Relaxed structures from a DFT study of atomic H adsorbed on 4H-SiC(0001), with one OH on each top Si atom

They can include metastable forms and reference structures, such as a clean host or a free molecule. Learned potentials proposed many of the starting structures, and made any amorphous part.

A slab (C48H25O12Si48, net moment 1 μB), relaxed in r2SCAN+rVV10 with the first 36 atoms held:
133
Lattice="10.6518 0 0 -5.3259 9.2248 0 0 0 28" pbc="T T F"
H 0 0 5
H 5.326 0 5
H 2.663 1.538 5
H 7.989 1.538 5
H 0 3.075 5
H 5.326 3.075 5
H -2.663 4.613 5
H 2.663 4.613 5
H 0 6.15 5
H 5.326 6.15 5
H -2.663 7.688 5
H 2.663 7.688 5
C 0 0 6.098
C 5.326 0 6.098
C 2.663 1.537 6.098
C 7.989 1.537 6.098
C 0 3.075 6.098
C 5.326 3.075 6.098
C -2.663 4.612 6.098
C 2.663 4.612 6.098
C 0 6.15 6.098
C 5.326 6.15 6.098
C -2.663 7.687 6.098
C 2.663 7.687 6.098
Si 3.551 0 6.729
Si 8.877 0 6.729
Si 0.888 1.537 6.729
Si 6.213 1.537 6.729
Si -1.775 3.075 6.729
Si 3.551 3.075 6.729
Si 0.888 4.612 6.729
Si 6.213 4.612 6.729
Si -1.775 6.15 6.729
Si 3.551 6.15 6.729
Si -4.438 7.687 6.729
Si 0.888 7.687 6.729
C 3.555 0.002 8.617
C 0.885 1.54 8.619
C 6.213 1.533 8.616
C -1.771 3.075 8.617
C 3.549 3.075 8.619
C 0.885 4.609 8.618
C 6.213 4.615 8.617
C -1.775 6.151 8.622
C 3.554 6.15 8.617
C 0.887 7.688 8.618
C 6.213 7.685 8.617
C 3.552 9.223 8.621
Si 0.009 -0.001 9.247
Si 2.657 1.532 9.244
Si 7.987 1.543 9.241
Si 0 3.074 9.243
Si 5.332 3.073 9.237
Si 2.658 4.62 9.243
Si 7.987 4.606 9.241
Si 0.008 6.148 9.246
Si 5.326 6.15 9.237
Si -2.666 7.698 9.243
Si 2.66 7.68 9.246
Si 0.001 9.223 9.239
C 2.661 1.542 11.131
C 7.993 1.533 11.127
C 0 3.073 11.144
C 5.318 3.07 11.119
C -2.658 4.617 11.132
C 2.662 4.614 11.127
C -0.002 6.147 11.138
C 5.327 6.149 11.132
C -2.659 7.693 11.131
C 2.666 7.69 11.135
C 0.003 9.221 11.133
C 5.324 9.222 11.137
Si 1.775 0.006 11.732
Si 4.43 1.54 11.743
Si 7.095 3.071 11.694
Si 4.43 4.599 11.739
Si -3.538 6.161 11.733
Si 1.777 6.152 11.729
Si 7.115 0.002 11.752
Si 9.759 1.524 11.758
Si 1.788 3.081 11.756
Si -0.888 4.619 11.757
Si -0.891 7.676 11.754
Si 4.434 7.692 11.755
C 4.441 1.524 13.643
C 7.093 3.077 13.608
C 4.441 4.603 13.638
C -3.542 6.168 13.648
C 1.78 6.161 13.648
C 1.78 0.014 13.659
C 7.111 0.01 13.664
C 9.768 1.528 13.671
C 1.78 3.091 13.663
C -0.883 4.604 13.7
C -0.879 7.687 13.662
C 4.449 7.67 13.669
Si 7.975 4.614 14.118
Si 2.678 1.555 14.247
Si 7.993 1.554 14.228
Si 5.321 3.06 14.222
Si 2.677 4.631 14.246
Si 5.337 6.126 14.227
Si -2.644 7.711 14.246
Si 5.342 0 14.251
Si 0.019 3.05 14.277
Si 0.02 6.16 14.258
Si 2.677 7.695 14.252
Si -5.314 9.207 14.261
O 5.481 0.006 15.917
O 2.81 1.611 15.91
O 8.014 1.725 15.907
O 0.104 2.964 15.94
O 5.399 3.034 15.885
O 7.744 4.59 15.923
O 2.805 4.698 15.906
O 5.52 5.974 15.905
O 0.162 6.165 15.918
O -2.543 7.7 15.911
O 2.804 7.757 15.912
O -5.24 9.137 15.926
H 6.861 5.077 16.117
H 7.664 3.649 16.216
H 7.204 1.377 16.311
H 2.023 1.991 16.328
H -0.508 2.321 16.322
H 4.569 2.711 16.271
H 2.008 5.037 16.337
H 4.719 5.6 16.311
H -3.346 8.039 16.336
H 4.617 8.727 16.302
H -0.651 6.378 16.393
H 1.948 7.856 16.352
H -0.697 9.183 16.371

A slab (C48H25O12Si48, net moment 1 μB), relaxed in r2SCAN+rVV10 with the first 36 atoms held:
133
Lattice="10.6518 0 0 -5.3259 9.2248 0 0 0 28" pbc="T T F"
H 0 0 5
H 5.326 0 5
H 2.663 1.538 5
H 7.989 1.538 5
H 0 3.075 5
H 5.326 3.075 5
H -2.663 4.613 5
H 2.663 4.613 5
H 0 6.15 5
H 5.326 6.15 5
H -2.663 7.688 5
H 2.663 7.688 5
C 0 0 6.098
C 5.326 0 6.098
C 2.663 1.537 6.098
C 7.989 1.537 6.098
C 0 3.075 6.098
C 5.326 3.075 6.098
C -2.663 4.612 6.098
C 2.663 4.612 6.098
C 0 6.15 6.098
C 5.326 6.15 6.098
C -2.663 7.687 6.098
C 2.663 7.687 6.098
Si 3.551 0 6.729
Si 8.877 0 6.729
Si 0.888 1.537 6.729
Si 6.213 1.537 6.729
Si -1.775 3.075 6.729
Si 3.551 3.075 6.729
Si 0.888 4.612 6.729
Si 6.213 4.612 6.729
Si -1.775 6.15 6.729
Si 3.551 6.15 6.729
Si -4.438 7.687 6.729
Si 0.888 7.687 6.729
C 3.55 0.004 8.617
C 0.892 1.54 8.618
C 6.214 1.537 8.622
C -1.777 3.076 8.618
C 3.549 3.072 8.617
C 0.886 4.613 8.622
C 6.218 4.613 8.617
C -1.776 6.147 8.618
C 3.547 6.152 8.615
C -4.437 7.689 8.619
C 0.889 7.688 8.619
C 3.55 9.22 8.617
Si -0.002 0.009 9.243
Si 2.664 1.538 9.242
Si 7.998 1.533 9.243
Si -0.005 3.069 9.247
Si 5.322 3.082 9.241
Si -2.66 4.611 9.237
Si 2.669 4.612 9.243
Si 5.32 6.145 9.237
Si -0.005 6.158 9.248
Si -2.653 7.689 9.241
Si 2.661 7.686 9.241
Si -0.004 9.218 9.248
C 0.004 0.001 11.129
C 5.327 0.005 11.138
C 2.665 1.537 11.139
C 7.989 1.53 11.131
C 0 3.079 11.138
C 5.328 3.075 11.128
C -2.66 4.61 11.137
C 2.658 4.61 11.128
C 0 6.151 11.14
C 5.322 6.156 11.119
C -2.662 7.688 11.127
C 2.66 7.684 11.136
Si -0.885 1.538 11.726
Si 7.097 3.054 11.733
Si 4.435 4.617 11.713
Si 7.089 6.164 11.724
Si -0.887 7.692 11.732
Si 4.447 7.694 11.744
Si 7.095 0.004 11.759
Si 4.451 1.543 11.756
Si 1.77 3.082 11.756
Si -0.869 4.616 11.758
Si 1.771 6.135 11.758
Si -3.554 9.213 11.751
C -0.878 1.54 13.648
C 7.113 3.059 13.647
C 4.442 4.625 13.625
C 7.095 6.149 13.625
C 4.44 7.702 13.644
C 4.448 1.556 13.671
C 1.78 3.065 13.662
C -0.882 4.622 13.7
C 1.782 6.136 13.666
C -0.884 7.7 13.658
C -3.539 9.217 13.663
C 1.781 9.212 13.672
Si 7.977 4.612 14.13
Si 0.016 0.004 14.241
Si 8.012 1.517 14.245
Si 5.337 3.102 14.218
Si 2.68 4.596 14.246
Si 5.319 6.166 14.225
Si -2.655 7.676 14.229
Si 5.337 0.018 14.263
Si 2.678 1.531 14.261
Si 0.018 3.065 14.26
Si 0.018 6.178 14.27
Si 2.679 7.671 14.257
O 0.154 0.002 15.907
O 5.409 0.084 15.927
O 2.801 1.463 15.922
O 8.12 1.532 15.91
O 0.151 3.054 15.92
O 5.515 3.254 15.896
O 2.819 4.527 15.906
O 7.734 4.627 15.937
O 5.391 6.188 15.888
O 0.098 6.263 15.932
O -2.626 7.513 15.909
O 2.817 7.613 15.92
H 6.844 4.142 16.119
H -3.003 5.565 16.232
H 4.612 0.488 16.306
H 7.317 1.199 16.338
H 4.715 3.637 16.297
H 2.026 4.182 16.342
H 4.561 6.51 16.274
H -0.53 6.889 16.315
H 2.025 7.247 16.342
H -3.431 7.87 16.316
H 9.954 0.045 16.361
H 1.943 1.36 16.356
H -0.661 2.827 16.39

A slab (C48H25O12Si48, net moment 1 μB), relaxed in r2SCAN+rVV10 with the first 36 atoms held:
133
Lattice="10.6518 0 0 -5.3259 9.2248 0 0 0 28" pbc="T T F"
H 0 0 5
H 5.326 0 5
H 2.663 1.538 5
H 7.989 1.538 5
H 0 3.075 5
H 5.326 3.075 5
H -2.663 4.613 5
H 2.663 4.613 5
H 0 6.15 5
H 5.326 6.15 5
H -2.663 7.688 5
H 2.663 7.688 5
C 0 0 6.098
C 5.326 0 6.098
C 2.663 1.537 6.098
C 7.989 1.537 6.098
C 0 3.075 6.098
C 5.326 3.075 6.098
C -2.663 4.612 6.098
C 2.663 4.612 6.098
C 0 6.15 6.098
C 5.326 6.15 6.098
C -2.663 7.687 6.098
C 2.663 7.687 6.098
Si 3.551 0 6.729
Si 8.877 0 6.729
Si 0.888 1.537 6.729
Si 6.213 1.537 6.729
Si -1.775 3.075 6.729
Si 3.551 3.075 6.729
Si 0.888 4.612 6.729
Si 6.213 4.612 6.729
Si -1.775 6.15 6.729
Si 3.551 6.15 6.729
Si -4.438 7.687 6.729
Si 0.888 7.687 6.729
C 3.551 0.001 8.617
C 8.877 0.001 8.617
C 0.888 1.536 8.617
C 6.214 1.536 8.617
C -1.775 3.076 8.617
C 3.551 3.076 8.617
C 0.888 4.611 8.617
C 6.214 4.611 8.617
C -1.775 6.151 8.617
C 3.551 6.151 8.617
C -4.438 7.686 8.617
C 0.888 7.686 8.617
Si 2.663 1.539 9.246
Si 7.989 1.539 9.246
Si 0 3.073 9.246
Si 5.326 3.073 9.246
Si -2.663 4.614 9.246
Si 2.663 4.614 9.246
Si 0 6.148 9.246
Si 5.326 6.148 9.246
Si -2.663 7.689 9.246
Si 2.663 7.689 9.246
Si -5.326 9.223 9.246
Si 0 9.223 9.246
C 2.663 1.542 11.13
C 7.989 1.542 11.129
C 0 3.07 11.129
C 5.326 3.07 11.13
C -2.663 4.617 11.129
C 2.663 4.617 11.129
C 0 6.145 11.129
C 5.326 6.145 11.13
C -2.663 7.691 11.129
C 2.663 7.692 11.129
C 0 9.22 11.129
C 5.326 9.22 11.13
Si 1.775 0.006 11.764
Si 7.101 0.006 11.764
Si 4.439 1.531 11.764
Si 9.764 1.531 11.764
Si 1.775 3.081 11.764
Si 7.101 3.081 11.765
Si -0.888 4.606 11.764
Si 4.439 4.606 11.764
Si -3.551 6.156 11.764
Si 1.776 6.156 11.764
Si -0.887 7.681 11.764
Si 4.439 7.681 11.764
C 1.781 0.017 13.656
C 7.107 0.017 13.656
C 4.444 1.52 13.657
C 9.77 1.52 13.656
C 1.781 3.092 13.655
C 7.107 3.091 13.656
C -0.882 4.595 13.656
C 4.444 4.595 13.656
C -3.545 6.166 13.656
C 1.781 6.167 13.656
C -0.882 7.67 13.656
C 4.444 7.67 13.656
Si 2.675 1.557 14.263
Si 8.001 1.557 14.265
Si 0.012 3.055 14.265
Si 5.338 3.055 14.266
Si -2.651 4.632 14.265
Si 2.675 4.632 14.265
Si 0.013 6.13 14.265
Si 5.338 6.13 14.265
Si -2.651 7.706 14.264
Si 2.675 7.707 14.265
Si -5.314 9.205 14.266
Si 0.013 9.204 14.265
O 2.775 1.639 15.912
O 8.105 1.632 15.914
O 0.116 2.979 15.914
O 5.441 2.978 15.915
O -2.548 4.708 15.914
O 2.778 4.709 15.913
O 0.116 6.055 15.914
O 5.442 6.053 15.914
O -2.547 7.78 15.913
O 2.779 7.783 15.914
O -5.21 9.129 15.914
O 0.121 9.127 15.914
H 1.976 2.008 16.321
H 7.306 1.997 16.326
H -0.682 2.611 16.325
H 4.643 2.61 16.326
H 1.981 5.077 16.325
H 7.305 5.074 16.325
H -0.682 5.69 16.326
H 4.644 5.685 16.325
H -3.345 8.145 16.327
H 1.981 8.15 16.325
H -0.674 8.759 16.332
H 4.643 8.764 16.326
H 3.456 0.293 18.177
